Relaxed structures from a DFT study of W on Ta's site at the 1/2⟨111⟩ edge dislocation in Ta (Im-3m)

They can include metastable forms and reference structures, such as a clean host or a free molecule. Learned potentials proposed many of the starting structures, and made any amorphous part.

The defect in the dipole's cell (Ta413W), relaxed in PBEsol with the first 233 atoms held:
414
Lattice="32.7401 0 0 0.522 27.8847 -2.6796 0 0 8.0389" pbc="T T T"
Ta 11.855 17.828 -1.352
Ta 14.636 17.769 -1.359
Ta 14.77 22.425 -1.352
Ta 9.01 22.459 -1.354
Ta 11.891 22.471 -1.352
Ta 6.016 26.922 -1.368
Ta 8.977 27.024 -1.365
Ta 6.289 17.736 -1.341
Ta 9.064 17.816 -1.35
Ta 11.919 27.045 -1.347
Ta 14.866 26.98 -1.337
Ta 6.184 5.792 -0.051
Ta 9.29 5.956 -0.074
Ta 5.526 10.532 -0.064
Ta 8.22 10.731 -0.057
Ta 18.372 1.148 -0.014
Ta 6.456 1.334 -0.024
Ta 15.372 1.312 -0.002
Ta 9.433 1.44 -0.022
Ta 12.394 1.43 0
Ta 24.4 5.441 -0.013
Ta 30.16 5.448 -0.01
Ta 0.31 5.53 -0.017
Ta 21.514 5.519 -0.007
Ta 3.221 5.647 -0.031
Ta 18.609 5.633 0.006
Ta 15.654 5.775 0.022
Ta 24.496 10.09 -0.008
Ta 27.282 10.057 -0.012
Ta 30.071 10.093 -0.016
Ta 21.73 10.191 0.004
Ta 32.836 10.195 -0.029
Ta 2.827 10.346 -0.049
Ta 18.999 10.337 0.022
Ta 16.301 10.52 0.037
Ta 13.612 10.721 0.035
Ta 10.917 10.816 -0.008
Ta 5.425 15.317 -0.012
Ta 16.416 15.313 -0.011
Ta 8.166 15.443 -0.017
Ta 13.68 15.44 -0.005
Ta 10.923 15.487 -0.01
Ta 8.097 20.133 -0.005
Ta 13.757 20.134 -0.019
Ta 16.574 20.053 -0.031
Ta 10.927 20.164 -0.012
Ta 16.786 24.638 0.001
Ta 8.014 24.724 -0.022
Ta 13.852 24.733 -0.004
Ta 10.933 24.766 -0.014
Ta 12.561 5.95 0.053
Ta 7.46 8.271 1.176
Ta 10.058 8.4 1.231
Ta 20.44 3.291 1.316
Ta 2.375 3.358 1.334
Ta 17.459 3.445 1.331
Ta 5.379 3.523 1.317
Ta 14.437 3.62 1.349
Ta 8.407 3.675 1.308
Ta 11.422 3.705 1.332
Ta 26.337 7.727 1.329
Ta 29.168 7.74 1.324
Ta 23.509 7.775 1.338
Ta 31.992 7.807 1.313
Ta 2.052 7.918 1.29
Ta 4.8 8.064 1.252
Ta 20.884 12.626 1.33
Ta 1.853 12.686 1.319
Ta 18.179 12.797 1.345
Ta 4.556 12.866 1.307
Ta 7.261 13.045 1.297
Ta 10 13.134 1.318
Ta 15.557 17.735 1.316
Ta 7.211 17.77 1.335
Ta 9.994 17.827 1.328
Ta 12.784 17.816 1.326
Ta 7.087 22.419 1.327
Ta 15.732 22.398 1.326
Ta 9.971 22.469 1.326
Ta 12.85 22.462 1.329
Ta 15.854 26.941 1.343
Ta 7.006 26.964 1.311
Ta 9.959 27.041 1.319
Ta 12.899 27.032 1.338
Ta 20.7 7.869 1.353
Ta 17.931 8 1.388
Ta 15.235 8.176 1.435
Ta 15.479 12.982 1.357
Ta 12.756 13.113 1.352
Ta 12.629 8.385 1.503
Ta 4.202 5.692 2.644
Ta 7.202 5.856 2.614
Ta 10.363 5.958 2.646
Ta 1.011 10.242 2.645
Ta 3.728 10.404 2.624
Ta 6.424 10.602 2.617
Ta 9.121 10.777 2.63
Ta 4.454 1.229 2.664
Ta 16.371 1.258 2.674
Ta 7.45 1.376 2.654
Ta 13.385 1.398 2.68
Ta 10.42 1.453 2.664
Ta 25.359 5.426 2.667
Ta 28.238 5.42 2.67
Ta 22.477 5.488 2.669
Ta 31.122 5.47 2.668
Ta 1.277 5.566 2.659
Ta 19.581 5.592 2.681
Ta 16.645 5.724 2.694
Ta 13.601 5.907 2.734
Ta 25.423 10.071 2.669
Ta 28.213 10.061 2.667
Ta 30.996 10.12 2.661
Ta 22.649 10.151 2.679
Ta 19.905 10.285 2.695
Ta 17.199 10.456 2.713
Ta 14.51 10.66 2.716
Ta 11.815 10.803 2.696
Ta 17.322 15.259 2.665
Ta 6.336 15.366 2.664
Ta 14.595 15.405 2.675
Ta 9.084 15.467 2.664
Ta 11.843 15.481 2.672
Ta 9.04 20.15 2.671
Ta 14.699 20.112 2.657
Ta 11.871 20.161 2.666
Ta 8.988 24.746 2.66
Ta 14.828 24.707 2.678
Ta 11.906 24.763 2.67
Ta 8.321 8.349 3.827
Ta 5.696 8.124 3.917
Ta 3.371 3.411 4.008
Ta 18.457 3.39 4.005
Ta 6.389 3.582 3.99
Ta 15.448 3.561 4.022
Ta 9.412 3.696 3.997
Ta 12.428 3.689 4.02
Ta 27.281 7.724 4.008
Ta 0.189 7.84 3.988
Ta 21.633 7.833 4.026
Ta 24.45 7.754 4.015
Ta 30.111 7.757 4.001
Ta 2.975 7.963 3.957
Ta 10.906 8.393 4.021
Ta 2.755 12.745 3.994
Ta 19.079 12.739 4.021
Ta 5.456 12.93 3.983
Ta 16.379 12.921 4.033
Ta 8.17 13.087 3.979
Ta 10.92 13.139 4.009
Ta 13.668 13.081 4.038
Ta 16.476 17.695 3.991
Ta 8.136 17.797 4.011
Ta 10.925 17.831 4.008
Ta 13.711 17.797 4.004
Ta 8.049 22.442 4.005
Ta 13.809 22.446 4.009
Ta 10.931 22.473 4.006
Ta 16.845 26.896 4.022
Ta 7.993 26.998 3.992
Ta 10.939 27.048 4.005
Ta 13.882 27.01 4.021
Ta 18.849 7.953 4.055
Ta 16.126 8.109 4.093
Ta 13.497 8.335 4.184
Ta 17.372 1.202 5.349
Ta 5.456 1.284 5.339
Ta 8.444 1.413 5.335
Ta 26.318 5.417 5.347
Ta 29.198 5.43 5.35
Ta 23.439 5.462 5.347
Ta 32.085 5.498 5.346
Ta 2.246 5.605 5.333
Ta 5.189 5.74 5.317
Ta 8.249 5.922 5.276
Ta 26.352 10.06 5.348
Ta 29.143 10.073 5.346
Ta 31.918 10.155 5.336
Ta 1.921 10.292 5.318
Ta 4.627 10.466 5.299
Ta 7.32 10.672 5.3
Ta 10.018 10.806 5.327
Ta 18.225 15.203 5.339
Ta 7.25 15.409 5.342
Ta 10.004 15.482 5.346
Ta 12.814 20.15 5.343
Ta 15.638 20.085 5.333
Ta 9.983 20.16 5.349
Ta 7.038 24.697 5.336
Ta 9.961 24.76 5.342
Ta 11.407 1.449 5.353
Ta 14.378 1.357 5.36
Ta 20.549 5.554 5.356
Ta 17.63 5.677 5.368
Ta 14.644 5.837 5.394
Ta 11.507 5.959 5.377
Ta 23.571 10.117 5.355
Ta 20.815 10.236 5.369
Ta 18.097 10.394 5.388
Ta 15.404 10.589 5.397
Ta 12.712 10.77 5.39
Ta 4.518 15.263 5.351
Ta 15.508 15.362 5.352
Ta 12.762 15.465 5.354
Ta 7.156 20.11 5.358
Ta 15.805 24.675 5.359
Ta 12.879 24.753 5.352
Ta 9.189 8.391 6.52
Ta 3.892 8.011 6.624
Ta 6.586 8.191 6.572
Ta 1.382 3.31 6.697
Ta 19.451 3.338 6.679
Ta 4.373 3.466 6.682
Ta 16.456 3.501 6.696
Ta 7.401 3.637 6.664
Ta 10.419 3.708 6.684
Ta 13.432 3.663 6.708
Ta 25.393 7.737 6.691
Ta 28.225 7.728 6.686
Ta 22.569 7.802 6.701
Ta 31.052 7.78 6.677
Ta 1.123 7.877 6.66
Ta 19.771 7.909 6.722
Ta 19.98 12.682 6.695
Ta 3.656 12.804 6.67
Ta 17.279 12.858 6.708
Ta 6.357 12.991 6.659
Ta 14.575 13.037 6.719
Ta 9.083 13.117 6.666
Ta 11.839 13.132 6.7
Ta 17.023 8.051 6.76
Ta 14.357 8.252 6.83
Ta 11.758 8.401 6.805
Ta 25.489 17.112 -1.393
Ta 22.796 17.285 -1.402
Ta 20.103 17.487 -1.394
Ta 17.389 17.65 -1.374
Ta 23.606 22.031 -1.402
Ta 20.592 22.207 -1.372
Ta 17.663 22.334 -1.36
Ta 26.807 26.438 -1.355
Ta 23.839 26.523 -1.366
Ta 20.844 26.678 -1.355
Ta 3.023 26.77 -1.356
Ta 28.181 17.108 -1.328
Ta 30.878 17.228 -1.302
Ta 0.834 17.427 -1.301
Ta 3.543 17.598 -1.322
Ta 26.774 21.952 -1.336
Ta 29.971 21.975 -1.293
Ta 33.02 22.15 -1.32
Ta 3.221 22.283 -1.337
Ta 6.123 22.39 -1.35
Ta 29.767 26.473 -1.334
Ta 32.757 26.608 -1.342
Ta 17.844 26.843 -1.341
Ta 24.688 19.532 -0.195
Ta 22.069 19.768 -0.106
Ta 19.355 19.933 -0.062
Ta 27.27 0.839 -0.008
Ta 24.329 0.875 -0.026
Ta 30.218 0.895 0.005
Ta 0.451 1.016 0.002
Ta 21.367 0.985 -0.028
Ta 3.452 1.175 -0.011
Ta 27.278 5.415 -0.011
Ta 24.54 14.803 -0.04
Ta 27.289 14.76 -0.011
Ta 30.032 14.813 0.017
Ta 21.825 14.958 -0.039
Ta 32.745 14.965 0.015
Ta 2.708 15.148 0.002
Ta 19.125 15.144 -0.025
Ta 27.279 19.532 0.012
Ta 2.487 19.927 0.038
Ta 5.277 20.049 0.008
Ta 25.788 24.203 -0.02
Ta 28.8 24.161 0.022
Ta 22.777 24.314 -0.029
Ta 31.827 24.307 0.01
Ta 2.101 24.478 -0.01
Ta 19.763 24.491 -0.011
Ta 5.076 24.624 -0.024
Ta 32.502 19.769 0.082
Ta 29.869 19.56 0.16
Ta 26.303 3.123 1.326
Ta 29.221 3.144 1.336
Ta 23.383 3.178 1.318
Ta 32.152 3.226 1.341
Ta 26.366 12.41 1.324
Ta 29.122 12.427 1.332
Ta 23.613 12.479 1.321
Ta 31.868 12.527 1.332
Ta 26.386 17.095 1.303
Ta 23.692 17.214 1.281
Ta 21.001 17.425 1.28
Ta 18.298 17.6 1.3
Ta 24.685 21.961 1.254
Ta 21.583 22.157 1.299
Ta 4.191 22.323 1.337
Ta 18.634 22.295 1.314
Ta 27.794 26.432 1.336
Ta 24.832 26.479 1.317
Ta 30.764 26.515 1.341
Ta 21.847 26.619 1.32
Ta 1.02 26.663 1.333
Ta 4.023 26.823 1.319
Ta 18.844 26.788 1.334
Ta 29.077 17.134 1.367
Ta 31.773 17.295 1.379
Ta 1.733 17.488 1.373
Ta 4.454 17.649 1.35
W 27.898 21.957 1.361
Ta 30.982 22.037 1.386
Ta 1.262 22.197 1.353
Ta 25.558 19.497 2.51
Ta 22.958 19.698 2.545
Ta 25.454 14.777 2.647
Ta 22.727 14.897 2.637
Ta 20.025 15.085 2.65
Ta 20.271 19.885 2.604
Ta 17.506 20.018 2.641
Ta 23.792 24.252 2.643
Ta 28.251 0.846 2.676
Ta 22.357 0.942 2.651
Ta 25.312 0.851 2.659
Ta 31.205 0.927 2.684
Ta 1.45 1.067 2.677
Ta 19.373 1.092 2.661
Ta 28.207 14.767 2.68
Ta 30.941 14.853 2.698
Ta 0.906 15.026 2.69
Ta 3.612 15.205 2.676
Ta 0.662 19.827 2.746
Ta 3.413 19.971 2.705
Ta 6.215 20.082 2.683
Ta 26.822 24.145 2.652
Ta 29.83 24.23 2.695
Ta 20.765 24.433 2.662
Ta 32.84 24.371 2.681
Ta 3.097 24.532 2.663
Ta 17.775 24.594 2.679
Ta 6.058 24.663 2.655
Ta 28.129 19.527 2.765
Ta 30.739 19.621 2.817
Ta 27.276 3.12 4.009
Ta 21.424 3.246 3.995
Ta 24.357 3.151 4
Ta 30.195 3.164 4.018
Ta 0.395 3.266 4.02
Ta 24.529 12.446 4
Ta 27.285 12.406 4.007
Ta 30.039 12.451 4.013
Ta 21.791 12.571 4.006
Ta 32.779 12.576 4.008
Ta 27.284 17.096 4.007
Ta 24.59 17.156 3.961
Ta 21.899 17.358 3.957
Ta 2.637 17.545 4.046
Ta 19.203 17.546 3.971
Ta 5.369 17.695 4.024
Ta 25.688 21.932 3.959
Ta 28.926 21.959 4.037
Ta 22.578 22.101 3.97
Ta 32.022 22.098 4.045
Ta 2.247 22.242 4.026
Ta 19.61 22.252 3.989
Ta 5.158 22.359 4.012
Ta 16.698 22.368 4.003
Ta 25.824 26.443 3.994
Ta 28.78 26.452 4.022
Ta 22.847 26.566 3.995
Ta 31.758 26.561 4.022
Ta 2.022 26.717 4.008
Ta 19.843 26.733 4.009
Ta 5.021 26.875 3.995
Ta 29.979 17.171 4.054
Ta 32.673 17.363 4.061
Ta 23.828 19.615 5.186
Ta 26.291 0.838 5.346
Ta 23.346 0.901 5.332
Ta 20.372 1.036 5.336
Ta 23.632 14.843 5.316
Ta 26.371 14.762 5.337
Ta 20.926 15.023 5.325
Ta 26.427 19.505 5.264
Ta 21.175 19.832 5.27
Ta 18.434 19.978 5.31
Ta 24.793 24.218 5.33
Ta 21.772 24.376 5.336
Ta 4.088 24.579 5.339
Ta 29.233 0.865 5.361
Ta 32.197 0.971 5.364
Ta 2.452 1.122 5.352
Ta 29.122 14.784 5.37
Ta 31.845 14.904 5.377
Ta 1.807 15.088 5.365
Ta 1.57 19.88 5.411
Ta 4.342 20.012 5.375
Ta 27.805 24.184 5.355
Ta 30.821 24.259 5.374
Ta 1.1 24.426 5.356
Ta 18.768 24.545 5.354
Ta 28.999 19.523 5.508
Ta 31.613 19.701 5.464
Ta 25.331 3.133 6.682
Ta 28.248 3.128 6.693
Ta 22.405 3.209 6.675
Ta 31.172 3.194 6.699
Ta 25.447 12.423 6.681
Ta 28.204 12.412 6.689
Ta 22.7 12.522 6.682
Ta 30.955 12.485 6.692
Ta 0.946 12.631 6.683

The defect in the dipole's cell (Ta413W), relaxed in PBEsol with the first 232 atoms held:
414
Lattice="32.7401 0 0 0.522 27.8847 -2.6796 0 0 8.0389" pbc="T T T"
Ta 25.494 17.116 -1.394
Ta 26.711 21.93 -1.378
Ta 26.803 26.438 -1.357
Ta 23.833 26.528 -1.364
Ta 3.021 26.77 -1.357
Ta 28.187 17.083 -1.33
Ta 30.885 17.22 -1.304
Ta 0.838 17.426 -1.303
Ta 29.965 21.97 -1.281
Ta 33.022 22.151 -1.322
Ta 29.767 26.477 -1.339
Ta 32.755 26.607 -1.344
Ta 24.707 19.549 -0.19
Ta 6.184 5.792 -0.051
Ta 9.29 5.956 -0.074
Ta 5.526 10.532 -0.064
Ta 27.271 0.84 -0.009
Ta 24.329 0.877 -0.025
Ta 30.217 0.892 0.003
Ta 0.45 1.016 0.001
Ta 21.366 0.99 -0.026
Ta 3.452 1.175 -0.011
Ta 24.4 5.441 -0.013
Ta 27.278 5.415 -0.011
Ta 30.16 5.448 -0.01
Ta 0.31 5.53 -0.017
Ta 21.514 5.519 -0.007
Ta 3.221 5.647 -0.031
Ta 18.609 5.633 0.006
Ta 15.654 5.775 0.022
Ta 24.496 10.09 -0.008
Ta 27.282 10.057 -0.012
Ta 30.071 10.093 -0.016
Ta 21.73 10.191 0.004
Ta 32.836 10.195 -0.029
Ta 2.827 10.346 -0.049
Ta 18.999 10.337 0.022
Ta 27.287 14.749 -0.013
Ta 24.538 14.805 -0.042
Ta 30.036 14.803 0.017
Ta 32.749 14.962 0.012
Ta 27.296 19.495 -0.019
Ta 25.784 24.198 -0.024
Ta 28.8 24.193 -0.001
Ta 31.823 24.31 0.005
Ta 2.1 24.481 -0.013
Ta 12.561 5.95 0.053
Ta 32.509 19.768 0.077
Ta 29.882 19.544 0.167
Ta 7.46 8.271 1.176
Ta 10.058 8.4 1.231
Ta 26.304 3.124 1.326
Ta 29.222 3.143 1.336
Ta 23.382 3.18 1.318
Ta 32.152 3.226 1.341
Ta 20.44 3.291 1.316
Ta 2.375 3.358 1.334
Ta 17.459 3.445 1.331
Ta 5.379 3.523 1.317
Ta 14.437 3.62 1.349
Ta 8.407 3.675 1.308
Ta 11.422 3.705 1.332
Ta 26.337 7.727 1.329
Ta 29.168 7.74 1.324
Ta 23.509 7.775 1.338
Ta 31.992 7.807 1.313
Ta 2.052 7.918 1.29
Ta 4.8 8.064 1.252
Ta 26.363 12.407 1.323
Ta 29.122 12.422 1.332
Ta 23.611 12.481 1.321
Ta 31.87 12.525 1.331
Ta 1.853 12.686 1.319
Ta 26.391 17.084 1.301
Ta 24.613 21.978 1.26
Ta 27.791 26.436 1.332
Ta 24.826 26.488 1.315
Ta 30.761 26.514 1.341
Ta 1.018 26.662 1.331
Ta 20.7 7.869 1.353
Ta 17.931 8 1.388
Ta 15.235 8.176 1.435
Ta 29.084 17.113 1.366
Ta 31.781 17.29 1.379
Ta 1.737 17.488 1.371
Ta 27.856 21.93 1.352
Ta 31.011 22.037 1.38
Ta 1.268 22.199 1.351
Ta 12.629 8.385 1.503
Ta 25.575 19.501 2.494
Ta 4.202 5.692 2.644
Ta 7.202 5.856 2.614
Ta 10.363 5.958 2.646
Ta 1.011 10.242 2.645
Ta 3.728 10.404 2.624
Ta 6.424 10.602 2.617
Ta 25.45 14.774 2.645
Ta 23.775 24.265 2.647
Ta 28.251 0.848 2.677
Ta 22.357 0.944 2.652
Ta 25.311 0.855 2.658
Ta 31.204 0.927 2.684
Ta 1.449 1.067 2.677
Ta 4.454 1.229 2.664
Ta 25.359 5.426 2.667
Ta 28.238 5.42 2.67
Ta 22.477 5.488 2.669
Ta 31.122 5.47 2.668
Ta 1.277 5.566 2.659
Ta 19.581 5.592 2.681
Ta 16.645 5.724 2.694
Ta 13.601 5.907 2.734
Ta 25.423 10.071 2.669
Ta 28.213 10.061 2.667
Ta 30.996 10.12 2.661
Ta 22.649 10.151 2.679
Ta 19.905 10.285 2.695
Ta 28.207 14.755 2.678
Ta 30.944 14.846 2.698
Ta 0.909 15.026 2.688
Ta 0.666 19.828 2.743
Ta 26.79 24.183 2.664
Ta 29.805 24.215 2.688
Ta 32.833 24.369 2.678
Ta 28.145 19.488 2.77
Ta 30.743 19.623 2.818
Ta 8.321 8.349 3.827
Ta 5.696 8.124 3.917
Ta 25.653 21.937 3.944
Ta 27.276 3.122 4.009
Ta 21.424 3.248 3.995
Ta 24.357 3.154 4
Ta 30.196 3.165 4.017
Ta 0.395 3.265 4.02
Ta 3.371 3.411 4.008
Ta 18.457 3.39 4.005
Ta 6.389 3.582 3.99
Ta 15.448 3.561 4.022
Ta 9.412 3.696 3.997
Ta 12.428 3.689 4.02
Ta 27.281 7.724 4.008
Ta 0.189 7.84 3.988
Ta 21.633 7.833 4.026
Ta 24.45 7.754 4.015
Ta 30.111 7.757 4.001
Ta 2.975 7.963 3.957
Ta 10.906 8.393 4.021
Ta 24.526 12.447 4
Ta 27.283 12.402 4.006
Ta 30.04 12.447 4.013
Ta 21.789 12.573 4.006
Ta 32.78 12.575 4.008
Ta 2.755 12.745 3.994
Ta 27.288 17.072 4.005
Ta 24.593 17.164 3.961
Ta 32.027 22.1 4.046
Ta 28.777 26.449 4.018
Ta 25.816 26.456 3.996
Ta 22.84 26.574 3.997
Ta 31.755 26.557 4.019
Ta 2.019 26.716 4.007
Ta 18.849 7.953 4.055
Ta 16.126 8.109 4.093
Ta 29.986 17.161 4.052
Ta 32.679 17.36 4.059
Ta 28.924 21.933 4.071
Ta 13.497 8.335 4.184
Ta 26.445 19.487 5.234
Ta 26.291 0.843 5.343
Ta 23.344 0.906 5.332
Ta 20.37 1.039 5.337
Ta 26.318 5.417 5.347
Ta 29.198 5.43 5.35
Ta 23.439 5.462 5.347
Ta 32.085 5.498 5.346
Ta 2.246 5.605 5.333
Ta 5.189 5.74 5.317
Ta 8.249 5.922 5.276
Ta 26.352 10.06 5.348
Ta 29.143 10.073 5.346
Ta 31.918 10.155 5.336
Ta 1.921 10.292 5.318
Ta 4.627 10.466 5.299
Ta 23.631 14.848 5.316
Ta 26.367 14.756 5.335
Ta 24.78 24.224 5.327
Ta 29.233 0.866 5.36
Ta 32.195 0.968 5.363
Ta 2.45 1.121 5.352
Ta 20.549 5.554 5.356
Ta 17.63 5.677 5.368
Ta 14.644 5.837 5.394
Ta 11.507 5.959 5.377
Ta 23.571 10.117 5.355
Ta 20.815 10.236 5.369
Ta 29.124 14.773 5.369
Ta 31.848 14.901 5.376
Ta 1.809 15.088 5.364
Ta 27.793 24.181 5.35
Ta 30.811 24.254 5.37
Ta 1.099 24.425 5.352
Ta 29.014 19.499 5.517
Ta 31.619 19.701 5.46
Ta 9.189 8.391 6.52
Ta 3.892 8.011 6.624
Ta 6.586 8.191 6.572
Ta 25.331 3.135 6.682
Ta 28.249 3.129 6.692
Ta 22.405 3.211 6.675
Ta 31.172 3.193 6.699
Ta 1.382 3.31 6.697
Ta 19.451 3.338 6.679
Ta 4.373 3.466 6.682
Ta 16.456 3.501 6.696
Ta 7.401 3.637 6.664
Ta 10.419 3.708 6.684
Ta 13.432 3.663 6.708
Ta 25.393 7.737 6.691
Ta 28.225 7.728 6.686
Ta 22.569 7.802 6.701
Ta 31.052 7.78 6.677
Ta 1.123 7.877 6.66
Ta 19.771 7.909 6.722
Ta 25.444 12.422 6.681
Ta 28.203 12.407 6.689
Ta 22.698 12.524 6.682
Ta 30.956 12.482 6.692
Ta 0.948 12.629 6.683
Ta 3.656 12.804 6.67
Ta 17.023 8.051 6.76
Ta 14.357 8.252 6.83
Ta 11.758 8.401 6.805
Ta 22.8 17.295 -1.401
Ta 20.106 17.491 -1.394
Ta 17.39 17.653 -1.377
Ta 14.643 17.759 -1.351
Ta 11.87 17.862 -1.368
Ta 23.569 22.047 -1.4
Ta 20.578 22.208 -1.373
Ta 17.659 22.331 -1.362
Ta 11.904 22.433 -1.371
Ta 9.019 22.453 -1.354
Ta 20.839 26.682 -1.353
Ta 6.017 26.921 -1.368
Ta 8.978 27.021 -1.365
Ta 3.547 17.599 -1.322
Ta 6.293 17.738 -1.339
Ta 9.071 17.818 -1.349
Ta 3.225 22.285 -1.337
Ta 6.129 22.389 -1.349
Ta 14.778 22.431 -1.345
Ta 17.841 26.846 -1.34
Ta 11.919 27.039 -1.347
Ta 14.866 26.976 -1.336
Ta 8.22 10.732 -0.056
Ta 22.078 19.775 -0.098
Ta 19.355 19.933 -0.063
Ta 13.743 20.133 -0.056
Ta 18.372 1.148 -0.014
Ta 6.456 1.334 -0.024
Ta 15.37 1.31 -0.001
Ta 9.434 1.439 -0.023
Ta 12.394 1.428 -0.001
Ta 16.301 10.521 0.037
Ta 13.612 10.723 0.035
Ta 10.917 10.818 -0.008
Ta 21.825 14.964 -0.038
Ta 2.711 15.147 0.001
Ta 19.126 15.146 -0.024
Ta 5.427 15.318 -0.012
Ta 16.415 15.315 -0.01
Ta 8.168 15.443 -0.017
Ta 13.679 15.444 -0.003
Ta 10.926 15.497 -0.012
Ta 2.493 19.927 0.038
Ta 5.282 20.05 0.009
Ta 8.102 20.132 -0.005
Ta 16.569 20.052 -0.036
Ta 10.923 20.164 0.009
Ta 22.763 24.322 -0.026
Ta 19.753 24.495 -0.008
Ta 5.077 24.624 -0.025
Ta 16.784 24.637 0.003
Ta 8.017 24.723 -0.024
Ta 13.85 24.729 -0.003
Ta 10.938 24.755 -0.016
Ta 20.883 12.627 1.33
Ta 18.178 12.799 1.345
Ta 4.557 12.867 1.307
Ta 7.263 13.046 1.298
Ta 10.001 13.135 1.317
Ta 23.695 17.224 1.28
Ta 21.004 17.43 1.282
Ta 18.297 17.603 1.299
Ta 15.555 17.738 1.317
Ta 7.215 17.772 1.337
Ta 9.998 17.829 1.329
Ta 12.785 17.824 1.327
Ta 21.563 22.16 1.302
Ta 4.196 22.324 1.337
Ta 18.623 22.293 1.314
Ta 7.093 22.418 1.329
Ta 15.728 22.396 1.326
Ta 9.975 22.467 1.326
Ta 12.85 22.454 1.328
Ta 21.839 26.625 1.322
Ta 4.023 26.823 1.319
Ta 18.837 26.789 1.335
Ta 15.853 26.94 1.346
Ta 7.009 26.962 1.311
Ta 9.96 27.039 1.317
Ta 12.899 27.028 1.338
Ta 15.478 12.983 1.358
Ta 12.756 13.118 1.352
Ta 4.458 17.65 1.351
Ta 9.122 10.778 2.63
Ta 22.726 14.902 2.638
Ta 22.969 19.708 2.559
Ta 20.271 19.885 2.606
Ta 17.502 20.016 2.644
Ta 14.703 20.111 2.638
Ta 19.371 1.093 2.662
Ta 16.37 1.258 2.674
Ta 7.451 1.375 2.654
Ta 13.384 1.397 2.68
Ta 10.421 1.452 2.664
Ta 17.198 10.457 2.713
Ta 14.509 10.662 2.716
Ta 11.815 10.805 2.696
Ta 20.025 15.089 2.65
Ta 3.614 15.206 2.677
Ta 17.32 15.26 2.666
Ta 6.336 15.366 2.664
Ta 14.593 15.416 2.677
Ta 9.085 15.469 2.664
Ta 11.844 15.486 2.671
Ta 3.416 19.972 2.706
Ta 6.218 20.083 2.687
Ta 9.046 20.149 2.678
Ta 11.886 20.16 2.704
Ta 20.751 24.439 2.665
Ta 3.097 24.532 2.662
Ta 17.768 24.593 2.681
Ta 6.058 24.664 2.654
Ta 8.989 24.745 2.659
Ta 14.823 24.697 2.68
Ta 11.909 24.759 2.668
Ta 19.078 12.741 4.021
Ta 5.456 12.93 3.983
Ta 16.378 12.923 4.034
Ta 8.17 13.087 3.979
Ta 10.921 13.143 4.008
Ta 13.667 13.087 4.037
Ta 21.902 17.364 3.958
Ta 2.64 17.546 4.045
Ta 19.203 17.551 3.973
Ta 5.372 17.696 4.025
Ta 16.469 17.698 3.991
Ta 8.138 17.799 4.016
Ta 10.918 17.823 4.001
Ta 13.698 17.832 4.022
Ta 22.556 22.109 3.973
Ta 2.25 22.243 4.027
Ta 19.596 22.25 3.99
Ta 5.161 22.36 4.013
Ta 8.051 22.44 4.009
Ta 13.794 22.409 4.027
Ta 16.686 22.363 4.003
Ta 10.922 22.481 4
Ta 19.838 26.735 4.011
Ta 5.021 26.875 3.994
Ta 16.844 26.894 4.023
Ta 7.993 26.999 3.992
Ta 10.94 27.044 4.005
Ta 13.881 27.004 4.021
Ta 23.845 19.631 5.202
Ta 17.372 1.202 5.349
Ta 5.457 1.284 5.339
Ta 8.445 1.413 5.334
Ta 7.321 10.672 5.3
Ta 10.019 10.808 5.326
Ta 20.926 15.027 5.326
Ta 18.223 15.205 5.339
Ta 7.252 15.411 5.343
Ta 10.006 15.484 5.347
Ta 21.18 19.834 5.273
Ta 18.425 19.977 5.312
W 12.815 20.147 5.344
Ta 15.596 20.083 5.33
Ta 21.754 24.383 5.338
Ta 4.09 24.58 5.338
Ta 7.041 24.695 5.336
Ta 9.965 24.756 5.344
Ta 11.408 1.448 5.354
Ta 14.377 1.356 5.36
Ta 18.097 10.394 5.388
Ta 15.404 10.591 5.397
Ta 12.712 10.773 5.39
Ta 4.519 15.263 5.352
Ta 15.506 15.364 5.352
Ta 12.762 15.475 5.354
Ta 1.576 19.88 5.411
Ta 4.348 20.013 5.375
Ta 7.167 20.11 5.359
Ta 10.026 20.158 5.353
Ta 18.756 24.546 5.356
Ta 12.879 24.744 5.352
Ta 15.801 24.671 5.358
Ta 19.98 12.682 6.695
Ta 17.279 12.858 6.709
Ta 6.358 12.993 6.659
Ta 14.574 13.041 6.719
Ta 9.084 13.118 6.665
Ta 11.84 13.138 6.7
